Relaxed structures: P63/mcm Ti5Si3(10-10) on P-3m1 Ba3MgNb2O9(11-20)

2 cells of Ti5Si3(10-10) on 1 of Ba3MgNb2O9(11-20), with [1-210] along [0001]; the film is strained by −2.2% and −5.0% in the plane and +2.6% along its normal. The learned potential PET-MAD placed the film on the substrate, for up to three pairs of terminations. DFT then relaxed up to 6 Å on each side of the interface, with the rest of the substrate held and the rest of the film rigid, and the same atoms of each slab alone.

The interface (21 Ba, 7 Mg, 14 Nb, 63 O, 24 Si and 40 Ti atoms), relaxed in r2SCAN+rVV10:
169
Lattice="7.0718 0 0 0 9.9798 0 0 0 46.08" pbc="T T F"
O 4.806 4.136 6.692
O 2.356 5.951 6.771
O 0.17 2.381 6.979
Ba 2.38 3.408 7.7
Nb 5.79 3.184 7.867
O 4.673 1.572 7.965
Ba 4.766 6.402 8.027
O 2.204 8.438 7.981
O 0.069 5.145 8.101
Ba 0.015 0.077 8.174
Nb 1.397 6.604 8.155
Mg 3.486 9.957 8.347
O 4.799 4.097 9.426
O 7.027 7.564 9.401
O 2.245 0.911 9.487
O 2.428 5.938 9.535
O 4.769 9.073 9.487
O 6.997 2.426 9.643
Nb 1.239 1.742 10.933
Ba 4.705 1.726 10.936
O 2.304 3.313 10.949
Mg 3.589 4.96 10.93
Ba 7.038 4.958 10.898
Nb 5.828 8.313 10.943
O 0.001 9.942 10.949
O 4.804 6.685 10.957
Ba 2.358 8.35 11.026
O 2.307 0.854 12.347
O 4.765 9.126 12.347
O 0 2.495 12.386
O 4.765 4.136 12.425
O 2.307 5.844 12.425
O 0 7.485 12.386
Ba 0 0 13.826
Mg 3.536 0 13.826
O 4.765 1.708 13.826
Ba 2.356 3.327 13.826
Nb 5.804 3.327 13.826
O 0 4.99 13.826
Nb 1.267 6.653 13.826
Ba 4.716 6.653 13.826
O 2.307 8.271 13.826
O 4.765 4.136 15.228
O 2.307 5.844 15.228
O 2.307 0.854 15.306
O 0 2.495 15.267
O 0 7.485 15.267
O 4.765 9.126 15.306
O 0 0 16.707
Nb 1.267 1.663 16.707
Ba 4.716 1.663 16.707
O 2.307 3.282 16.707
Ba 0 4.99 16.707
Mg 3.536 4.99 16.707
O 4.765 6.698 16.707
Ba 2.356 8.316 16.707
Nb 5.804 8.316 16.707
O 2.307 0.854 18.109
O 0 2.495 18.148
O 0 7.485 18.148
O 4.765 9.126 18.109
O 4.765 4.136 18.187
O 2.307 5.844 18.187
Ba 0 0 19.588
Mg 3.536 0 19.588
O 4.765 1.708 19.588
Ba 2.356 3.327 19.588
Nb 5.804 3.327 19.588
O 0 4.99 19.588
Nb 1.267 6.653 19.588
Ba 4.716 6.653 19.588
O 2.307 8.271 19.588
O 0 2.495 21.029
O 4.765 4.136 20.989
O 2.307 5.844 20.989
O 0 7.485 21.029
O 2.307 0.854 21.067
O 4.765 9.126 21.067
Nb 1.247 1.671 22.444
Ba 4.701 1.655 22.38
O 2.29 3.288 22.456
Ba 0.044 5.017 22.489
Mg 3.524 4.984 22.483
O 4.781 6.68 22.476
Ba 2.325 8.251 22.487
Nb 5.828 8.302 22.479
O 7.07 9.967 22.46
O 2.317 0.893 23.895
O 7.048 2.429 23.868
O 4.75 3.947 23.938
O 4.681 9.155 23.898
O 2.343 5.923 24.021
O 7.006 7.558 23.98
Ba 6.957 0.095 25.233
O 7.028 5.017 25.227
Ba 4.573 6.627 25.186
Mg 3.373 9.891 25.239
Ba 2.523 3.358 25.252
Nb 6 3.386 25.348
Nb 1.053 6.683 25.582
O 2.105 8.386 25.65
O 4.944 1.63 26.207
O 4.826 4.285 26.655
O 0.443 2.722 26.832
O 2.208 5.452 26.927
Ti 1.648 8.929 27.655
Ti 4.224 0.572 27.845
Ti 5.79 2.883 27.994
Ti 6.072 7.698 27.97
Ti 3.986 5.216 28.115
Ti 1.347 1.565 28.273
Ti 1.361 4.054 28.344
Ti 1.527 6.551 28.469
Si 3.694 7.924 28.757
Si 6.496 0.119 28.863
Si 3.459 2.789 29.013
Si 6.398 5.301 28.988
Si 2.812 0.261 30.069
Si 0.087 2.827 30.231
Si 0.135 7.841 30.226
Si 2.775 5.2 30.304
Ti 5.018 1.525 30.603
Ti 4.963 6.549 30.648
Ti 4.972 4.034 30.7
Ti 5.011 9.037 30.65
Ti 0.585 0.322 31.23
Ti 2.403 7.742 31.177
Ti 2.314 2.751 31.286
Ti 0.545 5.31 31.278
Ti 3.089 0.274 32.771
Si 5.708 0.306 32.816
Si 4.268 2.747 32.826
Ti 6.868 2.8 32.817
Ti 3.095 5.268 32.843
Si 5.701 5.305 32.837
Si 4.273 7.785 32.823
Ti 6.899 7.8 32.813
Ti 0.53 0.288 34.498
Ti 2.374 2.791 34.497
Ti 0.53 5.278 34.498
Ti 2.374 7.781 34.497
Ti 4.988 1.54 34.971
Ti 4.986 4.035 34.974
Ti 4.988 6.53 34.971
Ti 4.986 9.025 34.974
Si 2.818 0.296 35.424
Si 0.083 2.785 35.422
Si 2.818 5.286 35.424
Si 0.083 7.775 35.422
Si 6.341 0.292 36.789
Si 3.631 2.784 36.79
Si 6.341 5.282 36.789
Si 3.631 7.773 36.79
Ti 1.449 1.539 37.259
Ti 1.451 4.033 37.256
Ti 1.449 6.528 37.259
Ti 1.451 9.023 37.256
Ti 4.058 0.289 37.785
Ti 5.916 2.787 37.784
Ti 4.058 5.279 37.785
Ti 5.916 7.777 37.784
Ti 6.638 0.293 39.26
Ti 3.33 2.787 39.259
Ti 6.638 5.282 39.26
Ti 3.33 7.777 39.259
Si 2.162 0.292 39.447
Si 0.74 2.789 39.448
Si 2.162 5.282 39.447
Si 0.74 7.779 39.448

The strained slab of P63/mcm Ti5Si3(10-10) alone (24 Si and 40 Ti atoms), relaxed in r2SCAN+rVV10:
64
Lattice="7.0718 0 0 0 9.9798 0 0 0 25.6" pbc="T T F"
Ti 3.971 0.268 7.067
Ti 5.973 2.77 7.067
Ti 3.971 5.258 7.067
Ti 5.973 7.76 7.067
Ti 1.436 1.519 7.413
Ti 1.436 4.014 7.428
Ti 1.436 6.509 7.413
Ti 1.436 9.004 7.428
Si 6.33 0.276 7.911
Si 3.614 2.762 7.911
Si 6.33 5.266 7.911
Si 3.614 7.752 7.911
Si 2.776 0.276 9.315
Si 0.096 2.762 9.315
Si 2.776 5.266 9.315
Si 0.096 7.752 9.315
Ti 4.972 1.519 9.733
Ti 4.972 4.014 9.728
Ti 4.972 6.509 9.733
Ti 4.972 9.004 9.728
Ti 0.516 0.269 10.272
Ti 2.357 2.769 10.272
Ti 0.516 5.259 10.272
Ti 2.357 7.759 10.272
Ti 3.083 0.274 11.891
Si 5.692 0.268 11.902
Si 4.252 2.77 11.902
Ti 6.861 2.764 11.89
Ti 3.083 5.264 11.891
Si 5.692 5.258 11.902
Si 4.252 7.76 11.902
Ti 6.861 7.754 11.89
Ti 0.514 0.268 13.573
Ti 2.358 2.771 13.572
Ti 0.514 5.258 13.573
Ti 2.358 7.761 13.572
Ti 4.972 1.52 14.046
Ti 4.97 4.014 14.049
Ti 4.972 6.509 14.046
Ti 4.97 9.004 14.049
Si 2.802 0.276 14.499
Si 0.068 2.765 14.497
Si 2.802 5.266 14.499
Si 0.068 7.755 14.497
Si 6.325 0.272 15.864
Si 3.615 2.763 15.865
Si 6.325 5.262 15.864
Si 3.615 7.753 15.865
Ti 1.434 1.518 16.334
Ti 1.435 4.013 16.331
Ti 1.434 6.508 16.334
Ti 1.435 9.003 16.331
Ti 4.043 0.269 16.861
Ti 5.9 2.766 16.86
Ti 4.043 5.259 16.861
Ti 5.9 7.756 16.86
Ti 6.622 0.272 18.335
Ti 3.314 2.767 18.334
Ti 6.622 5.262 18.335
Ti 3.314 7.757 18.334
Si 2.147 0.272 18.522
Si 0.724 2.768 18.523
Si 2.147 5.261 18.522
Si 0.724 7.758 18.523

The interface (21 Ba, 7 Mg, 14 Nb, 63 O, 24 Si and 40 Ti atoms), relaxed in r2SCAN+rVV10:
169
Lattice="7.0718 0 0 0 9.9798 0 0 0 46.08" pbc="T T F"
O 4.806 4.136 6.509
O 2.356 5.951 6.588
O 0.17 2.381 6.796
Ba 2.38 3.408 7.517
Nb 5.79 3.184 7.684
O 4.673 1.572 7.782
Ba 4.766 6.402 7.844
O 2.204 8.438 7.798
O 0.069 5.145 7.918
Ba 0.015 0.077 7.991
Nb 1.397 6.604 7.972
Mg 3.486 9.957 8.164
O 4.799 4.097 9.243
O 7.027 7.564 9.217
O 2.245 0.911 9.304
O 4.769 9.073 9.304
O 2.428 5.938 9.352
O 6.997 2.426 9.46
Mg 3.589 4.96 10.747
Ba 7.038 4.958 10.715
Nb 1.239 1.742 10.75
Ba 4.705 1.726 10.753
O 2.304 3.313 10.765
O 4.804 6.685 10.774
Ba 2.358 8.35 10.843
Nb 5.828 8.313 10.76
O 0.001 9.942 10.766
O 2.307 0.854 12.164
O 0 2.495 12.203
O 4.765 4.136 12.242
O 2.307 5.844 12.242
O 0 7.485 12.203
O 4.765 9.126 12.164
Ba 0 0 13.643
Mg 3.536 0 13.643
O 4.765 1.708 13.643
Ba 2.356 3.327 13.643
Nb 5.804 3.327 13.643
O 0 4.99 13.643
Nb 1.267 6.653 13.643
Ba 4.716 6.653 13.643
O 2.307 8.271 13.643
O 4.765 4.136 15.044
O 2.307 5.844 15.044
O 2.307 0.854 15.122
O 0 2.495 15.083
O 0 7.485 15.083
O 4.765 9.126 15.122
O 0 0 16.524
Nb 1.267 1.663 16.524
Ba 4.716 1.663 16.524
O 2.307 3.282 16.524
Ba 0 4.99 16.524
Mg 3.536 4.99 16.524
O 4.765 6.698 16.524
Ba 2.356 8.316 16.524
Nb 5.804 8.316 16.524
O 2.307 0.854 17.925
O 4.765 9.126 17.925
O 0 2.495 17.964
O 4.765 4.136 18.003
O 2.307 5.844 18.003
O 0 7.485 17.964
Ba 0 0 19.405
Mg 3.536 0 19.405
O 4.765 1.708 19.405
Ba 2.356 3.327 19.405
Nb 5.804 3.327 19.405
O 0 4.99 19.405
Nb 1.267 6.653 19.405
Ba 4.716 6.653 19.405
O 2.307 8.271 19.405
O 0 2.495 20.845
O 4.765 4.136 20.806
O 2.307 5.844 20.806
O 0 7.485 20.845
O 2.307 0.854 20.884
O 4.765 9.126 20.884
Nb 1.241 1.688 22.288
Ba 4.714 1.704 22.294
O 2.31 3.277 22.272
Mg 3.559 4.979 22.324
Ba 7.061 4.966 22.292
O 4.771 6.719 22.289
Ba 2.361 8.321 22.256
Nb 5.821 8.334 22.256
O 0.01 9.946 22.265
O 7.054 2.463 23.647
O 2.262 0.866 23.737
O 4.816 4.086 23.704
O 0.079 7.432 23.668
O 4.85 9.103 23.765
O 2.428 5.753 23.963
Mg 3.502 0.001 25.002
O 0.022 4.978 25.025
O 2.327 8.259 25
O 4.761 1.689 25.115
Nb 1.183 6.711 25.114
Ba 7.068 0.034 25.242
Ba 2.358 3.334 25.167
Nb 5.821 3.327 25.188
Ba 4.748 6.652 25.168
O 0.093 2.449 26.378
O 4.694 4.318 26.413
O 6.981 7.52 26.401
Si 1.642 4.954 28.136
Si 3.061 7.228 28.142
Si 3.098 2.117 28.234
Ti 0.446 2.345 28.226
Ti 4.283 4.662 28.24
Ti 0.394 7.352 28.211
Si 1.718 9.871 28.191
Ti 4.298 9.754 28.42
Ti 4.983 7.279 29.844
Ti 6.829 9.789 29.847
Ti 4.987 2.276 29.9
Ti 6.84 4.795 29.874
Ti 2.37 3.55 30.312
Ti 2.374 8.525 30.324
Ti 2.364 1.039 30.42
Ti 2.381 6.037 30.364
Si 0.206 2.312 30.824
Si 4.545 4.78 30.822
Si 0.201 7.296 30.822
Si 4.551 9.754 30.873
Si 3.74 2.308 32.214
Si 1.012 4.774 32.2
Si 3.744 7.302 32.2
Si 1.003 9.749 32.213
Ti 5.911 6.032 32.647
Ti 5.917 1.05 32.655
Ti 5.911 3.544 32.655
Ti 5.914 8.52 32.669
Ti 1.461 7.271 33.149
Ti 1.459 2.286 33.153
Ti 3.289 4.795 33.153
Ti 3.289 9.784 33.159
Ti 3.998 2.301 34.815
Si 6.634 2.291 34.813
Ti 0.755 4.774 34.815
Si 5.191 4.788 34.814
Ti 3.998 7.29 34.815
Si 6.634 7.281 34.813
Ti 0.755 9.764 34.815
Si 5.191 9.778 34.814
Ti 1.455 2.287 36.438
Ti 3.298 4.788 36.439
Ti 1.455 7.277 36.438
Ti 3.298 9.778 36.439
Ti 5.912 1.043 36.983
Ti 5.912 3.538 36.978
Ti 5.912 6.033 36.983
Ti 5.912 8.528 36.978
Si 3.726 2.297 37.388
Si 1.026 4.783 37.388
Si 3.726 7.287 37.388
Si 1.026 9.773 37.388
Si 0.207 2.294 38.827
Si 4.547 4.783 38.831
Si 0.207 7.283 38.827
Si 4.547 9.773 38.831
Ti 2.376 1.041 39.213
Ti 2.377 3.538 39.221
Ti 2.376 6.031 39.213
Ti 2.377 8.528 39.221
Ti 4.945 2.29 39.643
Ti 6.88 4.787 39.645
Ti 4.945 7.28 39.643
Ti 6.88 9.777 39.645

The strained slab of P63/mcm Ti5Si3(10-10) alone (24 Si and 40 Ti atoms), relaxed in r2SCAN+rVV10:
64
Lattice="7.0718 0 0 0 9.9798 0 0 0 25.6" pbc="T T F"
Si 3.066 2.323 7.045
Si 1.637 4.712 7.045
Si 3.066 7.312 7.045
Si 1.637 9.7 7.045
Ti 0.458 2.247 7.235
Ti 4.245 4.787 7.235
Ti 0.457 7.237 7.235
Ti 4.245 9.776 7.235
Ti 4.966 2.274 8.731
Ti 6.81 4.759 8.731
Ti 4.966 7.264 8.731
Ti 6.81 9.749 8.731
Ti 2.352 1.022 9.217
Ti 2.352 6.012 9.218
Ti 2.351 3.517 9.253
Ti 2.351 8.507 9.254
Si 0.175 2.262 9.725
Si 4.529 4.771 9.725
Si 0.175 7.251 9.725
Si 4.528 9.761 9.725
Si 3.719 2.261 11.087
Si 0.985 4.774 11.087
Si 3.719 7.251 11.087
Si 0.985 9.764 11.087
Ti 5.887 1.022 11.545
Ti 5.888 3.517 11.54
Ti 5.887 6.012 11.545
Ti 5.888 8.507 11.54
Ti 1.438 2.273 12.034
Ti 3.266 4.762 12.034
Ti 1.438 7.263 12.034
Ti 3.266 9.751 12.034
Ti 3.974 2.279 13.698
Si 6.609 2.27 13.696
Ti 0.731 4.753 13.697
Si 5.166 4.767 13.696
Ti 3.974 7.269 13.698
Si 6.609 7.26 13.696
Ti 0.731 9.743 13.697
Si 5.166 9.757 13.696
Ti 1.431 2.266 15.32
Ti 3.273 4.767 15.321
Ti 1.431 7.256 15.32
Ti 3.273 9.757 15.321
Ti 5.887 1.022 15.865
Ti 5.888 3.517 15.86
Ti 5.887 6.011 15.865
Ti 5.888 8.507 15.86
Si 3.701 2.275 16.27
Si 1.002 4.762 16.27
Si 3.701 7.265 16.27
Si 1.002 9.752 16.27
Si 0.183 2.272 17.709
Si 4.522 4.761 17.713
Si 0.183 7.262 17.709
Si 4.522 9.751 17.713
Ti 2.352 1.02 18.095
Ti 2.352 3.517 18.103
Ti 2.352 6.01 18.095
Ti 2.352 8.507 18.103
Ti 4.921 2.269 18.525
Ti 6.856 4.766 18.527
Ti 4.921 7.259 18.525
Ti 6.856 9.756 18.527

The interface (21 Ba, 7 Mg, 14 Nb, 63 O, 24 Si and 40 Ti atoms), relaxed in r2SCAN+rVV10:
169
Lattice="7.0718 0 0 0 9.9798 0 0 0 46.08" pbc="T T F"
O 4.806 4.136 6.592
O 2.356 5.951 6.671
O 0.17 2.381 6.879
Ba 2.38 3.408 7.6
Nb 5.79 3.184 7.768
O 4.673 1.572 7.865
Ba 4.766 6.402 7.928
O 2.204 8.438 7.881
O 0.069 5.145 8.002
Ba 0.015 0.077 8.075
Nb 1.397 6.604 8.055
Mg 3.486 9.957 8.248
O 4.799 4.097 9.326
O 7.027 7.564 9.301
O 2.245 0.911 9.388
O 2.428 5.938 9.435
O 4.769 9.073 9.387
O 6.997 2.426 9.544
Nb 1.239 1.742 10.833
Ba 4.705 1.726 10.837
O 2.304 3.313 10.849
Mg 3.589 4.96 10.83
Ba 7.038 4.958 10.798
Nb 5.828 8.313 10.843
O 0.001 9.942 10.849
O 4.804 6.685 10.857
Ba 2.358 8.35 10.927
O 2.307 0.854 12.247
O 4.765 9.126 12.247
O 0 2.495 12.286
O 4.765 4.136 12.325
O 2.307 5.844 12.325
O 0 7.485 12.286
Ba 0 0 13.726
Mg 3.536 0 13.726
O 4.765 1.708 13.726
Ba 2.356 3.327 13.726
Nb 5.804 3.327 13.726
O 0 4.99 13.726
Nb 1.267 6.653 13.726
Ba 4.716 6.653 13.726
O 2.307 8.271 13.726
O 4.765 4.136 15.128
O 2.307 5.844 15.128
O 2.307 0.854 15.206
O 0 2.495 15.167
O 0 7.485 15.167
O 4.765 9.126 15.206
O 0 0 16.608
Nb 1.267 1.663 16.608
Ba 4.716 1.663 16.608
O 2.307 3.282 16.608
Ba 0 4.99 16.608
Mg 3.536 4.99 16.608
O 4.765 6.698 16.608
Ba 2.356 8.316 16.608
Nb 5.804 8.316 16.608
O 2.307 0.854 18.009
O 0 2.495 18.048
O 0 7.485 18.048
O 4.765 9.126 18.009
O 4.765 4.136 18.087
O 2.307 5.844 18.087
Ba 0 0 19.488
Mg 3.536 0 19.488
O 4.765 1.708 19.488
Ba 2.356 3.327 19.488
Nb 5.804 3.327 19.488
O 0 4.99 19.488
Nb 1.267 6.653 19.488
Ba 4.716 6.653 19.488
O 2.307 8.271 19.488
O 0 2.495 20.929
O 4.765 4.136 20.89
O 2.307 5.844 20.89
O 0 7.485 20.929
O 2.307 0.854 20.968
O 4.765 9.126 20.968
O 7.038 0.04 22.344
Nb 1.237 1.638 22.308
Ba 4.675 1.625 22.281
O 2.277 3.282 22.328
Ba 0.026 5.056 22.347
Mg 3.503 5.012 22.361
O 4.76 6.694 22.357
Nb 5.817 8.301 22.376
Ba 2.324 8.252 22.479
O 2.206 0.866 23.809
O 7.062 2.56 23.825
O 4.711 9.126 23.774
O 4.585 4.19 23.878
O 7.069 7.595 23.872
O 2.319 5.864 24.035
O 4.757 1.724 24.985
Nb 5.797 3.338 25.04
O 6.86 5.034 25.023
Mg 3.53 0.079 25.143
Ba 2.359 3.322 25.06
Ba 4.676 6.739 25.181
Ba 7 9.939 25.213
O 2.3 8.354 25.45
Nb 1.129 6.503 25.516
O 6.291 2.992 26.934
O 1.404 4.883 26.973
O 3.501 2.365 27.3
Ti 2.361 8.492 27.412
Si 0.07 7.467 27.748
Si 4.593 9.633 27.773
Si 0.31 2.107 27.94
Si 4.496 5.065 27.903
Ti 2.436 1.02 28.208
Ti 2.32 6.168 28.215
Ti 2.367 3.624 28.27
Ti 6.878 4.787 28.308
Ti 4.943 2.365 28.622
Ti 6.763 9.807 28.865
Ti 4.979 7.348 28.971
Si 1.527 4.882 30.333
Si 3.058 2.32 30.376
Ti 0.374 2.397 30.419
Ti 4.239 4.812 30.413
Ti 0.384 7.319 30.38
Si 2.969 7.405 30.359
Si 1.633 9.787 30.356
Ti 4.222 9.872 30.377
Ti 6.739 4.862 32.026
Ti 6.762 9.835 32.033
Ti 4.914 2.341 32.051
Ti 4.887 7.349 32.057
Ti 2.286 1.117 32.532
Ti 2.284 3.604 32.506
Ti 2.284 6.084 32.534
Ti 2.286 8.586 32.53
Si 0.115 2.357 32.973
Si 4.46 4.848 32.971
Si 0.115 7.346 32.973
Si 4.46 9.838 32.971
Si 3.651 2.356 34.377
Si 0.925 4.846 34.378
Si 3.651 7.346 34.377
Si 0.925 9.836 34.378
Ti 5.823 1.106 34.798
Ti 5.824 3.6 34.802
Ti 5.823 6.096 34.798
Ti 5.824 8.59 34.802
Ti 1.363 2.351 35.294
Ti 3.215 4.848 35.293
Ti 1.363 7.34 35.294
Ti 3.215 9.838 35.293
Ti 3.873 2.353 36.921
Ti 0.704 4.847 36.922
Ti 3.873 7.343 36.921
Ti 0.704 9.837 36.922
Si 6.544 2.352 36.976
Si 5.104 4.853 36.977
Si 6.544 7.342 36.976
Si 5.104 9.842 36.977
Ti 1.35 2.361 38.674
Ti 3.225 4.855 38.673
Ti 1.35 7.351 38.674
Ti 3.225 9.845 38.673
Ti 5.82 1.11 39.168
Ti 5.824 3.604 39.163
Ti 5.82 6.1 39.168
Ti 5.824 8.594 39.163
Si 3.665 2.362 39.538
Si 0.907 4.857 39.542
Si 3.665 7.352 39.538
Si 0.907 9.847 39.542

The strained slab of P63/mcm Ti5Si3(10-10) alone (24 Si and 40 Ti atoms), relaxed in r2SCAN+rVV10:
64
Lattice="7.0718 0 0 0 9.9798 0 0 0 25.6" pbc="T T F"
Si 0.114 2.357 6.917
Si 4.445 4.851 6.917
Si 0.114 7.347 6.917
Si 4.445 9.841 6.917
Ti 2.279 1.109 7.293
Ti 2.28 3.603 7.295
Ti 2.279 6.099 7.293
Ti 2.28 8.593 7.295
Ti 4.894 2.356 7.835
Ti 6.738 4.852 7.835
Ti 4.894 7.346 7.835
Ti 6.738 9.841 7.835
Ti 0.35 2.357 9.526
Si 3.004 2.354 9.474
Ti 4.21 4.85 9.526
Si 1.556 4.853 9.474
Ti 0.35 7.347 9.526
Si 3.004 7.343 9.474
Si 1.556 9.843 9.474
Ti 4.21 9.839 9.525
Ti 4.887 2.355 11.17
Ti 6.745 4.852 11.17
Ti 4.887 7.345 11.17
Ti 6.745 9.842 11.17
Ti 2.279 1.108 11.644
Ti 2.28 3.603 11.641
Ti 2.279 6.098 11.644
Ti 2.28 8.593 11.641
Si 0.107 2.358 12.099
Si 4.452 4.85 12.097
Si 0.107 7.348 12.099
Si 4.452 9.84 12.097
Si 3.643 2.357 13.503
Si 0.917 4.847 13.504
Si 3.643 7.347 13.503
Si 0.917 9.837 13.504
Ti 5.815 1.107 13.924
Ti 5.816 3.602 13.927
Ti 5.815 6.097 13.924
Ti 5.816 8.592 13.927
Ti 1.355 2.352 14.419
Ti 3.207 4.85 14.419
Ti 1.355 7.342 14.419
Ti 3.207 9.84 14.419
Ti 3.865 2.354 16.046
Ti 0.696 4.848 16.048
Ti 3.865 7.344 16.046
Ti 0.696 9.838 16.048
Si 6.536 2.353 16.102
Si 5.096 4.854 16.102
Si 6.536 7.343 16.102
Si 5.096 9.844 16.102
Ti 1.342 2.363 17.8
Ti 3.217 4.856 17.798
Ti 1.342 7.353 17.8
Ti 3.217 9.846 17.798
Ti 5.812 1.111 18.294
Ti 5.816 3.605 18.288
Ti 5.812 6.101 18.294
Ti 5.816 8.595 18.288
Si 3.657 2.363 18.664
Si 0.899 4.858 18.668
Si 3.657 7.353 18.664
Si 0.899 9.848 18.668
